Relaxed structures: amorphous SiO2/HfO2 with an oxide layer of 75% In and 25% Nb

Each slab has the added oxide between SiO2 below and HfO2 above. Learned potentials melted, quenched and relaxed it. DFT then relaxed only its middle, for up to 12 steps.

A slab (Hf24In6Nb2O110Si24), relaxed in r2SCAN:
166
Lattice="10.5 0 0 0 10.5 0 0 0 29" pbc="T T F"
O 1.223 1.496 5.34
O 0.797 4.043 5.333
O 8.543 4.627 5.309
O 10.306 6.548 5.331
O 3.434 2.932 5.624
O 5.775 4.204 5.57
O 0.224 9.252 5.669
Si 10.056 5 5.813
Si 1.808 2.898 5.949
Si 1.114 0.074 6.121
Si 7.151 4.893 6.133
O 6.842 6.506 6.165
O 2.092 7.518 6.161
Si 0.482 7.724 6.213
O 2.669 10.062 6.175
Si 4.738 3.371 6.527
O 4.549 8.046 6.471
Si 3.081 8.616 6.809
Si 5.918 7.465 7.102
O 5.706 2.26 7.297
O 10.038 4.964 7.444
O 0.391 0.531 7.489
O 1.788 3.089 7.586
O 7.397 4.171 7.58
O 6.677 8.809 7.584
O 8.363 1.619 7.674
O 4.088 4.281 7.723
O 0.072 7.45 7.788
Si 7.131 2.637 8.064
Si 9.507 0.617 8.297
O 1.87 5.605 8.448
O 5.611 6.534 8.394
O 2.691 8.867 8.374
O 8.942 9.605 8.401
Si 2.647 4.184 8.459
Si 0.286 5.98 8.469
Si 7.537 9.067 8.929
O 7.121 2.684 9.681
Si 6.349 6.562 9.842
O 7.545 7.684 9.761
O 9.758 1.009 9.864
O 2.822 3.653 9.944
O 10.203 5.925 9.947
Si 2.868 9.18 9.933
O 6.945 10.21 9.967
O 4.46 9.474 10.101
O 7.085 5.208 10.189
O 2.165 0.113 10.266
Si 7.486 3.789 10.818
O 2.256 8.076 10.937
Si 5.619 10.202 10.931
O 5.307 6.953 11.031
O 9.115 3.863 11.149
Si 10.169 5.071 11.313
O 5.283 1.213 11.405
Si 2.225 3.491 11.416
O 1.29 2.186 11.575
In 9.292 0.277 11.677
Si 1.855 0.691 11.733
O 1.195 4.691 11.756
O 6.701 3.52 12.164
O 9.399 8.623 12.229
O 5.953 9.273 12.224
O 3.555 3.238 12.308
Si 5.765 7.655 12.426
O 9.759 6.118 12.47
In 1.045 8.225 12.55
O 0.747 10.333 12.515
Si 4.322 1.822 12.583
O 3.163 0.673 12.69
O 7.239 7.035 12.703
Si 8.78 7.328 12.976
O 8.567 1.123 13.347
O 4.78 7.411 13.662
In 7.174 2.639 13.889
O 5.11 1.948 13.968
O 1.532 7.719 14.448
O 9.052 7.292 14.568
O 7.643 4.473 14.939
O 0.116 2.333 15.376
In 9.093 0.865 15.454
O 3.984 9.414 15.504
O 2.667 1.349 15.626
O 7.114 1.517 15.634
O 6.563 6.959 15.579
Nb 4.722 7.643 15.626
O 2.307 4.064 15.722
Nb 8.18 5.991 15.72
In 1.904 9.744 15.8
O 10.307 9.768 15.834
In 4.906 1.139 15.875
Si 1.614 2.584 15.897
Hf 1.379 6.249 15.891
O 10.103 5.314 16.14
O 3.43 6.465 16.061
O 1.113 7.753 17.216
O 4.934 2.762 17.401
O 5.298 7.982 17.491
O 5.359 0.157 17.635
O 1.433 2.714 17.577
O 8.04 5.472 17.621
O 8.432 8.053 17.646
O 8.491 0.12 17.705
O 8.465 2.971 17.78
O 1.411 10.404 17.79
Hf 3.283 4.089 17.948
O 4.998 5.232 17.855
O 1.544 5.304 17.857
Hf 10.173 9.259 17.945
Hf 10.209 4.006 18.009
Hf 6.628 3.935 18.136
Hf 6.795 9.259 18.146
Hf 1.551 1.248 19.244
Hf 4.876 1.302 19.249
Hf 8.516 1.458 19.271
O 3.232 2.594 19.296
Hf 4.903 6.743 19.25
Hf 8.437 6.701 19.283
Hf 1.565 6.797 19.268
O 3.221 7.785 19.288
O 10.306 2.513 19.423
O 10.253 7.793 19.443
O 6.627 2.485 19.481
O 10.027 5.221 19.588
O 6.705 7.811 19.586
O 10.175 0 19.683
O 6.779 5.214 19.737
O 3.234 5.265 19.7
O 6.776 10.487 19.747
O 3.261 0.138 19.774
O 1.462 1.166 21.372
O 4.969 1.162 21.366
O 8.474 1.163 21.367
O 1.472 6.418 21.38
O 4.978 6.417 21.372
O 8.473 6.415 21.375
O 1.47 3.892 21.57
O 4.973 3.889 21.557
O 8.472 3.888 21.566
O 1.468 9.137 21.572
O 4.969 9.137 21.566
O 8.472 9.134 21.568
Hf 6.721 10.251 21.849
Hf 3.223 5.008 21.856
Hf 6.723 5.006 21.854
Hf 10.22 5.007 21.862
Hf 3.219 10.254 21.855
Hf 10.218 10.255 21.856
Hf 4.971 2.419 22.948
Hf 1.468 2.419 22.956
Hf 8.469 2.415 22.953
Hf 1.47 7.67 22.966
Hf 4.971 7.668 22.959
Hf 8.47 7.667 22.962
O 3.218 1.127 23.323
O 6.721 1.123 23.318
O 10.216 1.124 23.329
O 3.229 6.376 23.331
O 6.721 6.373 23.332
O 10.219 6.375 23.338
O 3.224 3.567 23.378
O 6.718 3.565 23.379
O 10.218 3.566 23.386
O 3.22 8.819 23.386
O 6.72 8.817 23.382
O 10.218 8.818 23.39

A slab (Hf24In6Nb2O110Si24), relaxed in r2SCAN:
166
Lattice="10.5 0 0 0 10.5 0 0 0 29" pbc="T T F"
O 5.078 5.465 5.134
O 4.267 8.167 5.08
O 4.216 2.88 5.209
O 3.462 0.288 5.323
O 9.48 2.924 5.521
O 1.594 2.156 5.603
O 6.843 3.628 5.573
O 1.657 8.867 5.72
Si 5.261 3.991 5.834
Si 5.203 6.975 5.76
Si 3.259 9.254 5.831
Si 3.172 1.799 5.88
O 6.788 7.422 5.862
O 10.28 0.239 5.956
O 8.656 5.58 6.043
Si 8.335 3.964 6.147
O 9.494 8.159 6.092
Si 0.085 1.847 6.152
Si 0.212 9.227 6.443
Si 8.275 7.118 6.524
O 4.516 6.729 7.199
O 4.916 3.97 7.446
O 3.715 9.208 7.401
O 3.427 1.845 7.491
O 8.313 3.641 7.728
O 0.013 2.103 7.753
O 8.092 7.309 8.144
O 0.502 9.185 8.061
Si 3.869 7.798 8.199
Si 4.4 2.756 8.419
Si 9.313 2.744 8.622
O 2.362 7.375 8.627
O 5.733 1.923 8.814
Si 1.025 8.128 9.162
O 8.347 1.661 9.314
O 10.386 6.998 9.42
O 4.852 7.858 9.468
Si 8.792 7.287 9.581
O 3.522 3.186 9.709
O 9.892 3.739 9.817
Si 6.879 1.948 10.009
O 8.602 8.84 10.081
O 1.196 9.031 10.48
O 8.086 6.35 10.639
O 1.224 2.203 10.82
O 6.758 3.355 10.777
O 3.494 0.841 10.918
Si 2.865 2.308 10.905
O 6.899 0.721 11.109
Si 4.924 7.965 11.072
Si 0.202 3.403 11.196
O 6.326 8.617 11.507
In 8.028 4.647 11.611
O 3.699 8.864 11.566
Nb 7.911 9.674 11.578
O 1.156 4.594 11.801
O 4.709 6.543 11.819
Si 0.633 9.468 11.929
O 9.758 10.325 11.893
Si 3.393 10.308 12.184
O 3.166 3.009 12.336
O 9.502 3.249 12.316
O 0.327 8.025 12.698
O 1.825 10.266 12.685
Si 2.208 4.136 12.98
O 8.279 8.662 13.229
O 4.404 0.245 13.329
O 8.957 5.664 13.447
Si 4.396 6.343 13.405
O 3.151 5.291 13.525
Nb 9.525 7.445 13.909
O 5.822 5.751 13.972
O 1.297 3.566 14.216
O 3.9 7.567 14.302
In 9.427 3.834 14.486
O 8.171 2.129 14.846
O 9.894 10.457 15.138
O 7.307 10.045 15.23
In 4.218 10.432 15.273
O 0.106 7.459 15.39
Si 8.508 0.636 15.514
Si 6.469 5.935 15.465
O 7.305 7.394 15.534
O 7.392 4.585 15.64
In 2.404 7.233 15.748
O 2.49 9.286 15.743
O 2.85 1.623 16.096
O 10.282 4.55 16.249
In 1.115 0.178 16.28
O 5.454 1.38 16.294
Hf 1.615 3.518 16.257
Si 6.937 8.856 16.287
O 2.61 5.284 16.415
Hf 6.952 2.805 16.647
O 5.335 5.943 16.581
O 5.324 8.95 16.584
O 0.342 2.06 16.844
O 8.225 1.136 17.075
O 7.729 9.189 17.675
O 5.372 3.388 17.809
Hf 4.141 1.681 17.853
O 2.853 3.345 18.012
O 8.273 3.416 18.023
Hf 4.213 5.131 18.006
O 8.188 6.693 18.008
O 3.272 7.215 18.065
O 0.086 10.252 18.144
O 2.945 10.381 18.149
Hf 9.424 5.117 18.157
O 0.431 6.552 18.42
In 9.653 8.345 18.434
Hf 9.638 1.888 18.523
Hf 4.399 8.925 18.5
O 5.444 0.328 18.825
O 0.206 3.745 18.916
O 5.481 5.699 19.376
Hf 7.153 10.141 19.643
Hf 7.117 6.669 19.745
Hf 1.947 7.009 19.676
O 5.897 8.422 19.662
Hf 1.64 10.321 19.737
Hf 1.889 3.198 19.818
O 0.635 1.543 19.936
O 8.39 1.186 19.965
O 2.814 5.114 19.973
O 0.687 8.575 19.972
O 3.221 1.651 20.063
O 8.598 5.294 20.125
O 8.401 8.542 20.16
O 3.186 8.682 20.174
O 1.996 3.33 21.813
O 7.243 3.331 21.813
O 1.996 6.831 21.811
O 7.246 6.827 21.811
O 1.996 10.332 21.811
O 7.246 10.329 21.812
O 4.524 3.334 22.012
O 9.774 3.325 22.012
O 4.525 6.832 22.01
O 9.774 6.829 22.009
O 4.524 10.331 22.012
O 9.776 10.328 22.011
Hf 3.413 1.582 22.296
Hf 8.663 1.577 22.297
Hf 3.412 5.083 22.297
Hf 8.663 5.078 22.296
Hf 3.413 8.58 22.296
Hf 8.664 8.579 22.296
Hf 0.749 3.326 23.399
Hf 5.998 3.331 23.4
Hf 0.749 6.827 23.398
Hf 6.001 6.829 23.398
Hf 0.752 10.327 23.399
Hf 5.999 10.329 23.399
O 2.047 1.578 23.769
O 4.853 1.583 23.824
O 7.294 1.579 23.768
O 10.106 1.576 23.824
O 2.047 5.081 23.77
O 4.856 5.083 23.823
O 7.298 5.082 23.771
O 10.107 5.077 23.821
O 2.047 8.579 23.769
O 4.855 8.58 23.823
O 7.296 8.582 23.768
O 10.106 8.577 23.823

A slab (Hf24In6Nb2O110Si24), relaxed in r2SCAN:
166
Lattice="10.5 0 0 0 10.5 0 0 0 29" pbc="T T F"
O 6.141 0.869 5.137
O 5.346 5.989 5.316
O 4.824 8.987 5.258
O 8.602 1.873 5.424
O 6.362 3.542 5.364
O 3.577 0.885 5.758
Si 7.016 2.098 5.764
Si 4.957 0.007 5.865
O 0.947 1.643 5.898
O 10.083 3.88 5.887
O 9.335 6.486 5.948
Si 5.143 7.518 5.925
O 1.465 5.712 5.992
Si 9.977 2.309 6.233
Si 5.979 4.816 6.294
Si 10.425 5.354 6.444
O 6.708 7.78 6.406
Si 2.174 0.802 6.578
O 1.809 9.721 6.55
Si 7.979 6.825 6.824
O 3.753 7.246 6.788
O 7.331 5.355 7.013
Si 2.366 6.455 7.143
O 6.782 2.084 7.377
O 5.356 10.391 7.463
O 5.014 4.557 7.574
O 1.222 7.476 7.688
O 9.706 1.882 7.78
Si 1.21 9.049 7.897
O 10.347 5.186 8.059
O 8.545 7.534 8.143
Si 6.513 0.741 8.234
O 2.41 1.189 8.174
O 10.334 9.829 8.173
O 2.702 5.34 8.269
O 7.905 10.429 8.253
Si 9.359 0.531 8.614
Si 4.13 4.897 8.89
O 2.099 9.372 9.225
Si 9.867 4.649 9.522
Si 2.406 0.427 9.602
O 6.12 1.266 9.694
O 8.24 4.398 9.681
O 5.511 5.486 9.706
Si 8.35 7.83 9.748
O 0.137 3.272 9.79
O 3.62 3.719 9.884
O 9.331 0.968 10.159
O 7.234 8.929 10.26
O 3.782 0.454 10.368
Si 6.976 5.189 10.444
O 9.885 8.121 10.364
O 1.321 1.073 10.601
O 0.028 5.679 10.627
O 7.756 6.598 10.59
Si 10.471 1.988 10.735
Si 5.14 1.058 10.96
Si 0.557 7.118 11.095
O 2.236 7.173 11.093
O 4.926 7.791 11.334
Si 3.721 3.632 11.523
Si 6.213 8.808 11.586
O 4.896 2.465 11.72
O 6.681 4.59 11.898
O 3.919 5.242 11.91
Si 3.697 6.847 11.91
O 5.738 10.352 11.866
O 10.247 2.393 12.246
O 2.456 3.071 12.307
O 0.311 7.639 12.634
O 7.112 8.374 12.853
In 9.06 8.828 12.948
O 2.308 0.081 13.334
O 9.884 0.084 13.374
Hf 1.341 1.763 13.384
O 3.507 7.35 13.452
Si 6.738 4.424 13.55
In 1.898 8.684 13.59
O 7.828 3.323 13.9
In 8.5 1.47 14.105
O 5.275 3.945 14.167
O 7.09 5.891 14.159
O 10.378 2.148 14.907
O 9.245 8.05 14.899
O 2.35 2.526 15.039
O 7.212 0.367 15.265
O 1.78 7.658 15.397
Hf 7.324 7.249 15.592
Hf 4.116 3.417 15.656
In 4.04 7.091 15.664
O 5.568 8.513 15.656
O 3.38 5.168 16.071
Nb 0.04 7.485 16.193
Nb 0.793 2.866 16.387
O 0.765 4.701 16.414
O 8.966 6.338 16.641
O 6.132 6.11 16.662
Hf 6.194 10.211 16.816
O 0.11 9.005 17.205
O 4.606 0.862 17.313
O 5.302 3.365 17.259
O 7.677 8.66 17.305
O 2.49 3.092 17.536
O 0.669 1.252 17.588
O 9.627 3.13 17.822
O 3.847 6.929 17.81
In 9.452 0.113 17.871
O 7.585 0.921 17.884
O 0.811 6.73 17.874
Hf 2.372 5.271 18.096
Hf 5.668 5.214 18.317
In 9.483 5.164 18.289
Hf 4.152 2.231 18.753
O 7.427 4.374 18.824
O 5.744 9.211 18.967
O 3.972 4.415 19.084
Hf 7.689 2.439 19.22
O 0.887 4.433 19.215
O 2.327 9.228 19.171
Hf 0.735 2.478 19.343
Hf 7.574 8.217 19.308
Hf 0.682 8.15 19.352
Hf 3.988 8.204 19.363
O 9.357 9.278 19.497
O 5.999 6.718 19.717
O 9.235 6.728 19.688
O 2.475 1.601 19.789
O 9.438 1.563 19.844
O 5.875 1.803 19.761
O 2.365 6.722 19.845
O 7.645 2.708 21.449
O 0.642 7.958 21.447
O 4.137 7.96 21.447
O 7.645 7.958 21.444
O 0.643 2.709 21.452
O 4.137 2.711 21.45
O 0.646 0.182 21.642
O 4.145 0.185 21.641
O 7.646 0.183 21.643
O 0.648 5.43 21.643
O 4.145 5.434 21.642
O 7.647 5.432 21.637
Hf 2.395 1.303 21.934
Hf 5.896 1.3 21.933
Hf 9.397 1.3 21.934
Hf 5.897 6.55 21.928
Hf 9.398 6.549 21.93
Hf 2.395 6.551 21.933
Hf 0.646 3.965 23.036
Hf 4.145 3.968 23.033
Hf 7.647 3.966 23.029
Hf 0.645 9.213 23.032
Hf 4.144 9.217 23.031
Hf 7.646 9.213 23.03
O 2.394 2.675 23.406
O 5.894 2.676 23.401
O 9.396 2.673 23.405
O 2.393 7.925 23.402
O 5.895 7.924 23.396
O 9.395 7.921 23.399
O 2.398 5.117 23.463
O 5.898 5.116 23.457
O 9.395 5.115 23.459
O 2.396 10.366 23.461
O 5.895 10.364 23.46
O 9.396 10.363 23.461

A slab (Hf24In6Nb2O110Si24), relaxed in r2SCAN:
166
Lattice="10.5 0 0 0 10.5 0 0 0 29" pbc="T T F"
O 1.266 4.502 5.121
O 0.423 7.21 5.229
O 9.204 5.132 5.298
O 2.024 1.841 5.446
O 6.231 4.824 5.486
O 1.295 9.807 5.514
O 7.524 7.031 5.554
O 6.347 9.361 5.636
Si 0.225 5.643 5.685
O 9.134 9.117 5.669
O 3.734 3.728 5.83
Si 2.143 3.384 5.95
Si 7.704 5.474 5.892
Si 0.193 8.676 5.954
O 3.873 10.435 6.038
Si 7.675 8.526 6.116
Si 2.305 0.413 6.18
Si 4.957 4.532 6.514
Si 5.14 9.681 6.711
O 4.251 5.845 7.153
O 0.579 5.734 7.279
O 7.866 5.01 7.441
O 1.551 3.405 7.492
O 4.654 8.32 7.45
O 0.396 8.59 7.546
O 5.615 3.677 7.731
O 7.579 8.41 7.742
O 2.048 0.667 7.763
O 5.914 10.472 7.913
O 7.849 2.363 8.18
Si 4.088 7.032 8.24
Si 7.139 3.821 8.26
Si 1.022 4.642 8.404
O 2.556 7.418 8.59
Si 7.001 9.549 8.736
Si 1.189 8.236 8.894
Si 1.342 0.688 9.216
O 10.324 1.355 9.159
O 8.182 10.489 9.245
Si 8.709 1.504 9.343
O 10.424 4.263 9.591
O 2.167 4.931 9.585
O 4.895 6.688 9.56
O 0.185 7.284 9.697
O 1.333 9.621 9.711
O 7.12 4.447 9.767
O 6.456 8.747 10.047
O 2.34 1.479 10.157
Si 5.607 7.542 10.721
O 8.254 2.037 10.818
Si 1.083 4.57 10.778
O 8.78 6.209 11.037
Si 7.477 5.268 11.094
Si 10.192 6.946 11.174
O 6.387 6.386 11.554
O 0.727 5.828 11.74
O 4.554 8.22 11.725
O 1.345 3.356 11.786
In 3.057 1.322 11.988
O 10.204 8.297 12.075
Si 8.136 2.625 12.326
O 7.611 4.171 12.288
O 4.445 2.587 12.656
O 9.598 2.58 12.961
O 3.201 10.05 13.11
Si 0.666 2.779 13.176
O 1.413 1.356 13.367
O 7.183 1.797 13.369
Nb 4.066 8.436 13.56
O 3.273 6.743 13.933
Nb 9.853 8.831 13.877
O 8.763 10.345 14.131
O 5.731 7.872 14.264
O 0.963 3.77 14.368
O 9.006 7.323 14.371
In 4.792 3.039 14.537
O 5.512 5.142 14.543
Si 7.486 0.766 14.63
In 7.293 6.214 14.795
O 0.847 9.129 14.849
O 6.255 10.294 14.912
In 2.196 0.287 15.125
Si 4.114 5.887 15.065
O 3.354 4.499 15.392
O 8.222 4.476 15.434
O 3.776 9.264 15.438
O 3.518 1.911 15.825
O 7.673 1.598 15.986
O 0.812 1.641 16.174
Hf 1.757 3.584 16.158
Hf 5.611 8.851 16.185
O 4.266 6.821 16.361
O 7.2 7.453 16.473
O 0.187 4.881 16.619
Si 9.14 4.319 16.698
O 9.222 2.942 17.619
O 5.802 0.018 17.741
O 5.683 2.716 17.856
O 2.348 5.26 17.944
O 2.196 0.167 17.984
In 3.926 1.538 18.006
Hf 7.346 1.512 17.972
O 2.04 2.743 18.03
O 8.68 5.3 17.954
O 9.117 0.301 18.076
In 0.446 6.489 18.102
O 5.475 8.065 18.12
Hf 0.432 1.353 18.155
O 5.647 5.526 18.282
Hf 3.843 6.707 18.45
Hf 7.286 6.815 18.433
O 1.971 7.84 18.394
O 9.387 7.804 18.527
Hf 5.668 3.99 19.549
O 7.474 2.887 19.594
Hf 2.175 4.03 19.603
Hf 9.127 4.033 19.641
Hf 2.311 9.428 19.582
Hf 5.6 9.45 19.606
Hf 8.981 9.46 19.584
O 0.266 2.76 19.729
O 3.909 2.958 19.719
O 7.289 8.252 19.844
O 3.918 8.195 19.927
O 0.402 10.341 19.937
O 3.943 0.231 19.981
O 7.312 0.259 19.967
O 0.349 5.396 19.957
O 3.793 5.449 20.084
O 7.455 5.437 20.111
O 2.129 4.286 21.705
O 5.632 4.278 21.708
O 9.129 4.281 21.705
O 2.124 9.532 21.705
O 5.63 9.529 21.71
O 9.12 9.532 21.708
O 2.129 1.556 21.906
O 5.629 1.553 21.913
O 9.127 1.557 21.909
O 2.127 6.809 21.891
O 5.626 6.803 21.898
O 9.124 6.806 21.895
Hf 0.376 0.442 22.194
Hf 3.877 0.442 22.201
Hf 7.378 0.44 22.202
Hf 0.375 5.691 22.183
Hf 3.875 5.689 22.189
Hf 7.376 5.687 22.189
Hf 2.129 3.028 23.291
Hf 5.631 3.025 23.295
Hf 9.131 3.027 23.293
Hf 2.125 8.273 23.284
Hf 5.627 8.27 23.289
Hf 9.125 8.271 23.287
O 0.38 1.876 23.722
O 3.878 1.876 23.727
O 7.38 1.874 23.73
O 0.378 4.317 23.656
O 3.876 4.316 23.66
O 7.381 4.315 23.663
O 0.377 7.121 23.71
O 3.873 7.121 23.715
O 7.376 7.119 23.715
O 0.372 9.562 23.659
O 3.872 9.56 23.663
O 7.375 9.559 23.668

A slab (Hf24In6Nb2O110Si24), relaxed in r2SCAN:
166
Lattice="10.5 0 0 0 10.5 0 0 0 29" pbc="T T F"
O 4.432 2.27 5.172
O 1.666 3.479 5.289
O 6.175 0.134 5.457
O 9.395 3.806 5.516
O 7.003 2.709 5.59
O 8.606 9.774 5.841
Si 5.783 1.675 5.899
Si 3.135 2.977 5.905
O 7.207 5.324 6.132
O 6.801 7.912 6.114
Si 0.353 3.848 6.24
Si 7.929 3.869 6.243
O 0.163 8.031 6.164
Si 7.053 9.508 6.284
O 0.58 0.2 6.397
O 3.737 4.37 6.47
O 2.503 6.864 6.617
Si 10.016 9.482 6.58
O 2.725 1.775 6.91
O 0.433 5.36 6.857
Si 6.63 6.561 7.019
Si 0.928 6.899 7.07
Si 3.577 5.791 7.216
O 5.041 6.431 7.307
Si 1.262 1.297 7.4
O 0.365 2.667 7.387
O 5.627 1.62 7.534
O 8.175 3.65 7.829
O 6.676 9.743 7.856
O 9.646 9.429 8.149
O 7.392 6.573 8.463
Si 6.426 0.661 8.591
O 2.892 5.455 8.647
O 0.65 7.372 8.625
O 1.536 0.612 8.829
O 7.923 1.244 8.854
Si 8.126 2.828 9.216
Si 10.234 8.482 9.351
O 5.591 0.489 9.944
O 6.761 3.283 9.976
Si 7.608 7.063 9.954
O 9.064 7.696 10.148
Si 3.184 4.938 10.156
O 4.823 5.051 10.202
Si 1.691 0.007 10.305
O 9.341 3.055 10.274
O 2.793 3.344 10.274
O 0.564 9.352 10.438
O 6.521 8.097 10.543
O 3.197 9.917 10.465
Si 6.183 4.533 10.808
O 7.314 5.732 10.847
Si 4.493 0.157 11.087
O 2.522 5.792 11.321
O 1.51 1.177 11.409
Si 2.337 2.592 11.66
O 4.016 1.528 11.821
Si 9.773 3.601 11.769
O 0.862 3.463 12.013
Si 6.611 8.81 11.986
O 7.945 9.69 12.038
O 9.483 5.149 12.062
O 5.246 9.658 12.14
O 6.139 4.212 12.388
O 8.944 2.73 12.932
O 2.987 3.387 12.976
In 8.22 0.818 13.076
In 1.829 5.247 13.173
In 7.81 5.497 13.189
O 6.784 7.598 13.191
In 4.902 2.788 13.391
O 1.393 7.126 13.878
O 6.485 1.676 13.994
O 4.858 6.625 14.615
O 9.221 4.869 14.706
Si 6.005 7.799 14.701
O 5.704 9.334 14.842
O 6.831 4.517 14.86
O 8.629 0.915 15.1
Hf 8.297 2.998 15.222
O 4.49 3.727 15.271
O 1.582 4.442 15.274
Si 1.517 7.806 15.332
O 1.678 9.445 15.436
In 6.583 0.421 15.757
O 2.992 1.281 15.879
Nb 5.4 5.283 15.885
O 6.871 7.155 15.913
O 2.786 7.248 16.147
O 0.118 7.275 16.13
Hf 0.003 5.158 16.152
In 2.926 3.243 16.55
Si 2.366 10.456 16.538
O 6.944 2.475 16.596
O 9.699 3.245 16.7
O 3.962 5.178 17.354
O 1.118 0.412 17.575
O 6.356 5.273 17.575
O 5.811 0.133 17.666
O 3.315 9.723 17.651
O 8.852 5.905 17.806
O 8.559 8.629 17.803
O 1.182 5.742 17.892
Hf 7.012 7.269 18.031
Hf 3.129 7.163 18.072
O 5.08 7.728 18.096
O 8.569 0.898 18.209
Hf 10.408 1.909 18.217
O 1.715 3.058 18.232
Hf 10.21 7.444 18.296
O 1.445 8.272 18.274
Hf 6.421 1.937 18.44
O 4.692 2.942 18.552
Hf 5.144 4.727 19.214
Hf 4.846 9.651 19.319
Nb 8.434 9.895 19.429
O 7.01 3.526 19.532
O 10.081 3.505 19.486
Hf 1.376 4.602 19.481
Hf 8.53 4.78 19.506
Hf 1.753 9.911 19.458
O 6.87 8.773 19.577
O 3.272 5.634 19.761
O 3.315 8.457 19.849
O 10.052 8.889 19.764
O 3.377 0.586 19.908
O 0.05 0.844 19.922
O 6.885 6.105 19.851
O 6.814 0.702 20.002
O 10.3 6.063 19.956
O 1.579 4.816 21.561
O 5.078 4.819 21.559
O 8.588 4.818 21.56
O 1.58 10.066 21.56
O 5.082 10.07 21.559
O 8.588 10.066 21.56
O 1.58 2.095 21.756
O 5.076 2.097 21.753
O 8.577 2.095 21.758
O 1.576 7.344 21.759
O 5.076 7.346 21.756
O 8.574 7.344 21.758
Hf 3.328 0.983 22.043
Hf 6.826 0.985 22.044
Hf 10.328 0.981 22.043
Hf 3.325 6.234 22.045
Hf 6.824 6.233 22.046
Hf 10.325 6.231 22.046
Hf 1.579 3.568 23.145
Hf 5.077 3.569 23.143
Hf 8.58 3.568 23.144
Hf 1.577 8.819 23.145
Hf 5.077 8.819 23.145
Hf 8.577 8.818 23.145
O 3.327 4.864 23.518
O 6.828 4.862 23.515
O 10.33 4.863 23.52
O 3.327 10.114 23.516
O 6.829 10.113 23.514
O 10.329 10.112 23.518
O 3.329 2.422 23.569
O 6.825 2.423 23.569
O 10.329 2.422 23.567
O 3.328 7.674 23.57
O 6.823 7.672 23.573
O 10.325 7.671 23.57
